Relaxed structures from a DFT study of interstitial C at the Lomer edge dislocation in Si (Fd-3m)

They can include metastable forms and reference structures, such as a clean host or a free molecule. Learned potentials proposed many of the starting structures, and made any amorphous part.

The defect in the dipole's cell (CSi560), relaxed in r2SCAN:
561
Lattice="19.118 -19.3038 -1.9265 19.1181 19.3038 1.9234 0 0 15.3992" pbc="T T T"
Si 26.797 -0.71 -0.075
Si 19.153 -17.244 -0.002
Si 21.186 -15.868 -0.002
Si 17.329 -15.843 -0.002
Si 15.88 -11.678 -0.001
Si 19.616 -11.744 -0.002
Si 23.462 -11.741 -0.003
Si 12.106 -11.557 -0.001
Si 21.544 -10.354 -0.002
Si 25.447 -10.382 -0.003
Si 10.189 -10.272 -0.001
Si 14.035 -10.295 -0.001
Si 17.773 -10.32 -0.002
Si 8.276 -6.457 -0.001
Si 12.12 -6.46 -0.001
Si 15.83 -6.306 -0.001
Si 19.536 -6.199 -0.003
Si 23.404 -6.183 -0.005
Si 27.362 -6.062 -0.006
Si 31.287 -6.059 -0.006
Si 10.199 -5.227 -0.001
Si 6.494 -5.008 0
Si 13.905 -5.013 -0.001
Si 17.588 -4.815 -0.001
Si 21.406 -4.818 -0.004
Si 25.304 -4.766 -0.01
Si 33.334 -4.741 -0.003
Si 29.33 -4.609 -0.011
Si 9.014 -1.232 -0.001
Si 11.399 -1.233 0
Si 5.408 -0.756 0
Si 15.011 -0.754 0.002
Si 1.527 -0.701 0.001
Si 18.91 -0.692 0.009
Si 22.764 -0.699 0.006
Si 35.88 -0.661 -0.001
Si 31.924 -0.544 0
Si 18.827 -18.59 1.923
Si 17.553 -14.488 1.921
Si 21.378 -14.498 1.921
Si 19.512 -13.112 1.921
Si 23.385 -13.143 1.921
Si 15.802 -12.993 1.921
Si 10.193 -8.995 1.926
Si 14.043 -9.008 1.923
Si 17.779 -8.984 1.923
Si 21.549 -8.963 1.922
Si 25.451 -8.949 1.922
Si 29.318 -8.943 1.923
Si 8.262 -7.73 1.925
Si 12.127 -7.735 1.924
Si 15.89 -7.622 1.924
Si 19.628 -7.566 1.923
Si 23.473 -7.582 1.922
Si 27.382 -7.503 1.922
Si 10.202 -3.982 1.924
Si 6.589 -3.707 1.924
Si 13.818 -3.711 1.924
Si 17.41 -3.455 1.923
Si 21.236 -3.451 1.923
Si 25.193 -3.38 1.922
Si 33.458 -3.344 1.923
Si 29.341 -3.164 1.923
Si 8.515 -2.465 1.924
Si 11.893 -2.469 1.924
Si 4.987 -2.089 1.925
Si 15.423 -2.094 1.923
Si 19.229 -2.055 1.923
Si 23.093 -2.057 1.923
Si 27.122 -1.977 1.923
Si 35.558 -2.018 1.922
Si 31.558 -1.906 1.922
Si 24.719 1.563 1.922
Si 7.938 1.899 1.924
Si 12.479 1.899 1.924
Si 3.918 2.026 1.924
Si 16.513 2.04 1.923
Si 20.435 2.115 1.923
Si 34.434 2.107 1.921
Si 27.311 2.37 1.922
Si 30.854 2.519 1.922
Si 10.205 3.108 1.924
C 23.803 3.066 1.916
Si 6.034 3.341 1.924
Si 14.38 3.346 1.924
Si 18.365 3.457 1.924
Si 22.126 3.687 1.922
Si 32.82 3.731 1.921
Si 29.053 3.943 1.922
Si 25.375 3.958 1.921
Si 8.257 7.473 1.924
Si 12.136 7.475 1.924
Si 16.042 7.574 1.924
Si 19.862 7.603 1.924
Si 23.605 7.645 1.923
Si 27.369 7.78 1.923
Si 10.197 8.913 1.924
Si 14.061 8.929 1.924
Si 17.944 8.984 1.924
Si 21.718 9.009 1.923
Si 25.444 9.036 1.923
Si 23.682 13.012 1.923
Si 16.109 13.143 1.924
Si 19.974 13.123 1.924
Si 18.108 14.507 1.924
Si 21.926 14.502 1.923
Si 19.183 -17.247 3.847
Si 21.203 -15.868 3.847
Si 17.371 -15.843 3.847
Si 15.879 -11.681 3.846
Si 19.615 -11.745 3.846
Si 23.462 -11.741 3.847
Si 12.099 -11.57 3.836
Si 21.544 -10.355 3.846
Si 25.447 -10.383 3.847
Si 14.028 -10.304 3.841
Si 17.772 -10.322 3.847
Si 12.12 -6.461 3.85
Si 15.83 -6.306 3.848
Si 19.536 -6.2 3.849
Si 10.199 -5.227 3.849
Si 6.494 -5.007 3.849
Si 13.905 -5.013 3.848
Si 17.588 -4.815 3.847
Si 33.334 -4.74 3.85
Si 9.015 -1.231 3.847
Si 11.4 -1.232 3.847
Si 5.408 -0.755 3.848
Si 15.012 -0.754 3.845
Si 1.526 -0.699 3.848
Si 18.91 -0.693 3.838
Si 22.765 -0.698 3.841
Si 35.879 -0.66 3.844
Si 31.923 -0.543 3.844
Si 12.868 0.549 3.848
Si 7.546 0.55 3.848
Si 3.594 0.673 3.849
Si 16.828 0.677 3.844
Si 20.728 0.734 3.835
Si 34.06 0.765 3.848
Si 30.457 1.25 3.839
Si 10.198 4.568 3.849
Si 6.163 4.738 3.848
Si 14.23 4.742 3.849
Si 18.123 4.825 3.849
Si 32.988 5.026 3.844
Si 29.249 5.22 3.833
Si 8.231 6.026 3.848
Si 12.162 6.028 3.848
Si 16.116 6.172 3.849
Si 31.187 6.45 3.83
Si 21.721 10.342 3.85
Si 14.064 10.362 3.85
Si 23.61 11.702 3.849
Si 12.137 11.804 3.849
Si 19.874 11.759 3.85
Si 18.286 15.877 3.849
Si 22.116 15.856 3.849
Si 20.302 17.258 3.848
Si 10.194 -10.268 3.857
Si 8.276 -6.458 3.851
Si 23.404 -6.183 3.85
Si 27.362 -6.062 3.851
Si 31.286 -6.058 3.851
Si 21.406 -4.819 3.85
Si 25.304 -4.766 3.855
Si 29.33 -4.608 3.856
Si 26.796 -0.71 3.92
Si 28.078 1.209 3.85
Si 21.852 4.916 3.884
Si 25.602 5.103 3.912
Si 19.931 6.279 3.879
Si 23.648 6.36 3.873
Si 27.385 6.533 3.865
Si 25.453 10.316 3.85
Si 17.95 10.366 3.853
Si 16.033 11.744 3.851
Si 24.729 0.529 3.991
Si 24.127 2.08 5.739
Si 22.131 3.467 5.741
Si 18.839 -18.588 5.773
Si 17.565 -14.487 5.771
Si 21.384 -14.498 5.772
Si 19.519 -13.111 5.772
Si 23.389 -13.143 5.771
Si 15.812 -12.993 5.772
Si 10.197 -8.992 5.781
Si 14.04 -9.014 5.768
Si 17.777 -8.986 5.773
Si 21.547 -8.965 5.772
Si 25.45 -8.951 5.774
Si 29.318 -8.945 5.774
Si 8.265 -7.728 5.778
Si 12.13 -7.733 5.777
Si 15.888 -7.626 5.77
Si 19.626 -7.568 5.773
Si 23.471 -7.586 5.774
Si 27.381 -7.506 5.775
Si 10.203 -3.979 5.772
Si 6.589 -3.704 5.772
Si 13.819 -3.708 5.771
Si 17.409 -3.452 5.769
Si 21.233 -3.446 5.774
Si 25.19 -3.373 5.786
Si 33.458 -3.338 5.771
Si 29.353 -3.172 5.802
Si 8.515 -2.464 5.772
Si 11.894 -2.467 5.772
Si 4.987 -2.086 5.774
Si 15.422 -2.09 5.77
Si 19.225 -2.046 5.767
Si 23.084 -2.039 5.78
Si 27.142 -1.995 5.84
Si 35.559 -2.013 5.771
Si 31.562 -1.898 5.776
Si 7.94 1.899 5.773
Si 12.465 1.897 5.772
Si 3.93 2.025 5.773
Si 16.475 2.025 5.77
Si 20.33 2.056 5.768
Si 34.5 2.1 5.769
Si 27.61 2.461 5.775
Si 30.98 2.479 5.764
Si 10.201 3.107 5.772
Si 6.039 3.341 5.773
Si 14.362 3.342 5.772
Si 18.313 3.444 5.767
Si 25.701 3.72 5.773
Si 32.903 3.722 5.767
Si 29.288 3.989 5.769
Si 8.258 7.472 5.774
Si 12.136 7.474 5.774
Si 16.042 7.573 5.776
Si 19.855 7.614 5.801
Si 23.603 7.666 5.79
Si 27.376 7.788 5.794
Si 10.197 8.912 5.774
Si 14.061 8.928 5.775
Si 17.937 8.99 5.79
Si 21.712 9.019 5.783
Si 25.45 9.044 5.783
Si 23.682 13.013 5.774
Si 16.109 13.143 5.777
Si 19.974 13.124 5.775
Si 18.108 14.508 5.774
Si 21.926 14.502 5.774
Si 19.188 -17.246 7.698
Si 21.207 -15.867 7.697
Si 17.378 -15.841 7.698
Si 15.882 -11.682 7.699
Si 19.617 -11.745 7.697
Si 23.463 -11.743 7.697
Si 12.115 -11.556 7.699
Si 21.544 -10.356 7.697
Si 25.448 -10.386 7.697
Si 10.189 -10.284 7.699
Si 14.04 -10.293 7.699
Si 17.774 -10.322 7.698
Si 12.125 -6.454 7.698
Si 8.279 -6.45 7.698
Si 15.828 -6.31 7.696
Si 19.534 -6.199 7.698
Si 23.399 -6.187 7.701
Si 27.359 -6.063 7.702
Si 31.29 -6.064 7.707
Si 10.203 -5.222 7.698
Si 6.495 -5.002 7.698
Si 13.909 -5.008 7.697
Si 17.586 -4.816 7.695
Si 21.405 -4.817 7.7
Si 25.297 -4.77 7.705
Si 33.33 -4.734 7.698
Si 29.335 -4.619 7.715
Si 9.012 -1.233 7.698
Si 11.395 -1.235 7.698
Si 5.41 -0.755 7.699
Si 14.995 -0.759 7.697
Si 1.534 -0.701 7.699
Si 18.869 -0.708 7.696
Si 22.739 -0.674 7.696
Si 35.894 -0.661 7.696
Si 26.682 -0.57 7.702
Si 31.952 -0.544 7.698
Si 12.858 0.549 7.698
Si 7.547 0.55 7.698
Si 3.599 0.673 7.699
Si 16.804 0.672 7.696
Si 20.677 0.713 7.695
Si 24.544 0.762 7.689
Si 34.084 0.769 7.697
Si 28.118 1.234 7.701
Si 30.498 1.248 7.696
Si 10.2 4.566 7.698
Si 6.166 4.737 7.698
Si 14.232 4.738 7.698
Si 18.127 4.809 7.696
Si 21.942 4.812 7.684
Si 25.599 5.028 7.696
Si 33.002 5.024 7.694
Si 29.297 5.237 7.696
Si 8.233 6.025 7.698
Si 12.165 6.027 7.698
Si 16.123 6.166 7.697
Si 19.986 6.203 7.695
Si 23.676 6.324 7.696
Si 27.382 6.479 7.697
Si 31.217 6.472 7.695
Si 21.721 10.348 7.706
Si 25.456 10.321 7.707
Si 14.064 10.36 7.701
Si 17.948 10.37 7.711
Si 16.03 11.747 7.706
Si 23.611 11.706 7.703
Si 12.138 11.802 7.703
Si 19.873 11.762 7.703
Si 18.286 15.881 7.697
Si 22.116 15.861 7.697
Si 20.303 17.262 7.697
Si 18.839 -18.588 9.623
Si 17.565 -14.487 9.624
Si 21.384 -14.499 9.623
Si 19.519 -13.111 9.623
Si 23.389 -13.143 9.622
Si 15.812 -12.993 9.625
Si 10.198 -8.991 9.616
Si 14.041 -9.012 9.628
Si 17.777 -8.985 9.623
Si 21.545 -8.968 9.623
Si 25.449 -8.954 9.622
Si 29.32 -8.948 9.622
Si 8.265 -7.727 9.62
Si 12.131 -7.731 9.62
Si 15.889 -7.622 9.626
Si 19.626 -7.567 9.623
Si 23.468 -7.59 9.622
Si 27.381 -7.511 9.622
Si 10.201 -3.98 9.624
Si 6.588 -3.705 9.624
Si 13.815 -3.71 9.624
Si 17.4 -3.459 9.622
Si 21.228 -3.441 9.622
Si 25.173 -3.362 9.622
Si 33.458 -3.338 9.623
Si 29.323 -3.136 9.622
Si 8.513 -2.465 9.623
Si 11.891 -2.468 9.624
Si 4.987 -2.086 9.624
Si 15.416 -2.091 9.623
Si 19.213 -2.054 9.622
Si 23.074 -2.029 9.623
Si 35.561 -2.014 9.622
Si 27.07 -1.918 9.622
Si 31.561 -1.897 9.622
Si 7.941 1.898 9.624
Si 12.462 1.896 9.624
Si 3.932 2.025 9.624
Si 16.468 2.023 9.623
Si 20.325 2.055 9.623
Si 24.112 2.093 9.623
Si 34.509 2.102 9.621
Si 27.614 2.474 9.622
Si 30.994 2.481 9.622
Si 10.201 3.107 9.623
Si 6.041 3.341 9.623
Si 14.359 3.342 9.624
Si 18.308 3.44 9.623
Si 22.128 3.468 9.623
Si 25.697 3.727 9.622
Si 32.914 3.727 9.622
Si 29.301 3.99 9.622
Si 8.26 7.47 9.623
Si 12.14 7.472 9.624
Si 16.049 7.566 9.623
Si 19.888 7.566 9.623
Si 23.61 7.634 9.622
Si 27.373 7.754 9.622
Si 10.2 8.909 9.624
Si 14.068 8.922 9.623
Si 17.96 8.962 9.624
Si 21.723 9 9.623
Si 25.453 9.023 9.623
Si 23.682 13.022 9.622
Si 19.972 13.132 9.623
Si 16.104 13.153 9.623
Si 18.105 14.513 9.623
Si 21.925 14.509 9.622
Si 19.183 -17.247 11.549
Si 21.203 -15.868 11.548
Si 17.371 -15.843 11.549
Si 15.878 -11.681 11.55
Si 19.614 -11.746 11.549
Si 23.461 -11.743 11.548
Si 21.542 -10.357 11.548
Si 25.447 -10.386 11.547
Si 10.194 -10.267 11.54
Si 17.771 -10.321 11.549
Si 8.276 -6.457 11.547
Si 12.12 -6.46 11.548
Si 19.534 -6.198 11.547
Si 23.4 -6.186 11.543
Si 27.36 -6.063 11.542
Si 31.291 -6.065 11.537
Si 10.199 -5.226 11.548
Si 6.494 -5.007 11.548
Si 13.905 -5.012 11.549
Si 21.405 -4.816 11.545
Si 25.297 -4.77 11.539
Si 33.335 -4.74 11.545
Si 29.336 -4.619 11.529
Si 9.012 -1.233 11.549
Si 11.395 -1.235 11.55
Si 5.41 -0.756 11.55
Si 14.995 -0.759 11.55
Si 18.868 -0.709 11.549
Si 22.739 -0.674 11.549
Si 35.894 -0.661 11.547
Si 26.682 -0.571 11.543
Si 31.952 -0.544 11.546
Si 12.858 0.549 11.549
Si 7.547 0.55 11.549
Si 3.599 0.673 11.55
Si 34.084 0.769 11.546
Si 28.118 1.234 11.543
Si 30.498 1.248 11.549
Si 10.2 4.566 11.549
Si 6.166 4.737 11.549
Si 14.232 4.737 11.549
Si 25.598 5.028 11.548
Si 33.001 5.024 11.55
Si 29.297 5.236 11.549
Si 8.233 6.024 11.549
Si 12.165 6.026 11.549
Si 16.123 6.166 11.549
Si 23.676 6.325 11.549
Si 27.382 6.479 11.548
Si 31.217 6.472 11.549
Si 21.721 10.348 11.539
Si 25.456 10.321 11.537
Si 14.07 10.353 11.547
Si 17.948 10.371 11.536
Si 16.031 11.747 11.541
Si 23.612 11.707 11.542
Si 12.146 11.789 11.548
Si 19.873 11.763 11.543
Si 18.287 15.88 11.549
Si 22.116 15.86 11.549
Si 20.304 17.262 11.548
Si 12.099 -11.57 11.56
Si 14.028 -10.303 11.555
Si 15.83 -6.304 11.55
Si 17.588 -4.812 11.55
Si 1.534 -0.701 11.55
Si 16.804 0.673 11.55
Si 20.677 0.713 11.551
Si 24.543 0.763 11.558
Si 18.127 4.809 11.55
Si 21.942 4.812 11.562
Si 19.986 6.203 11.552
Si 29.354 -3.173 13.442
Si 27.143 -1.995 13.405
Si 19.855 7.615 13.444
Si 18.828 -18.591 13.473
Si 17.553 -14.488 13.474
Si 21.378 -14.499 13.473
Si 19.512 -13.113 13.474
Si 23.385 -13.143 13.473
Si 15.802 -12.992 13.475
Si 10.193 -8.995 13.471
Si 14.043 -9.008 13.474
Si 17.778 -8.984 13.473
Si 21.548 -8.965 13.472
Si 25.45 -8.95 13.47
Si 29.318 -8.944 13.47
Si 8.262 -7.73 13.473
Si 12.127 -7.734 13.473
Si 15.89 -7.621 13.473
Si 19.627 -7.567 13.472
Si 23.471 -7.585 13.47
Si 27.381 -7.506 13.469
Si 10.202 -3.981 13.474
Si 6.589 -3.707 13.474
Si 13.818 -3.71 13.475
Si 17.41 -3.451 13.477
Si 21.233 -3.445 13.471
Si 25.19 -3.373 13.458
Si 33.461 -3.341 13.472
Si 8.514 -2.466 13.474
Si 11.893 -2.468 13.474
Si 4.987 -2.089 13.474
Si 15.421 -2.091 13.475
Si 19.226 -2.045 13.479
Si 23.084 -2.039 13.465
Si 35.561 -2.015 13.471
Si 31.564 -1.9 13.467
Si 7.94 1.898 13.474
Si 12.465 1.897 13.475
Si 3.93 2.025 13.475
Si 16.475 2.025 13.477
Si 20.33 2.057 13.478
Si 24.127 2.08 13.508
Si 34.5 2.1 13.473
Si 27.61 2.461 13.468
Si 30.979 2.479 13.481
Si 10.201 3.107 13.475
Si 6.039 3.341 13.474
Si 14.362 3.342 13.476
Si 18.312 3.444 13.479
Si 22.131 3.467 13.506
Si 25.7 3.72 13.471
Si 32.903 3.722 13.476
Si 29.287 3.989 13.476
Si 8.258 7.47 13.474
Si 12.137 7.473 13.474
Si 16.044 7.57 13.472
Si 23.603 7.667 13.454
Si 27.376 7.788 13.45
Si 10.198 8.909 13.473
Si 14.064 8.924 13.474
Si 17.937 8.991 13.457
Si 21.712 9.02 13.462
Si 25.45 9.045 13.462
Si 23.682 13.014 13.471
Si 16.11 13.144 13.471
Si 19.975 13.125 13.471
Si 18.108 14.509 13.472
Si 21.927 14.503 13.472
Si 24.729 0.527 15.254
Si 25.603 5.104 15.331
Si 7.546 0.549 15.399
Si 12.867 0.549 15.399
Si 3.594 0.672 15.399
Si 16.828 0.676 15.402
Si 20.728 0.735 15.411
Si 34.061 0.764 15.395
Si 28.078 1.209 15.393
Si 30.458 1.248 15.405
Si 10.198 4.567 15.399
Si 6.163 4.737 15.399
Si 14.23 4.741 15.399
Si 18.123 4.824 15.398
Si 21.851 4.918 15.362
Si 32.988 5.027 15.399
Si 29.249 5.22 15.412
Si 8.231 6.025 15.399
Si 12.162 6.027 15.399
Si 16.117 6.171 15.399
Si 19.93 6.28 15.367
Si 23.648 6.36 15.371
Si 27.386 6.534 15.379
Si 31.187 6.45 15.413
Si 21.721 10.342 15.396
Si 25.453 10.317 15.395
Si 14.065 10.361 15.396
Si 17.95 10.366 15.394
Si 16.033 11.744 15.396
Si 23.61 11.703 15.396
Si 12.138 11.802 15.395
Si 19.874 11.759 15.397
Si 18.287 15.878 15.399
Si 22.116 15.857 15.398
Si 20.303 17.26 15.398
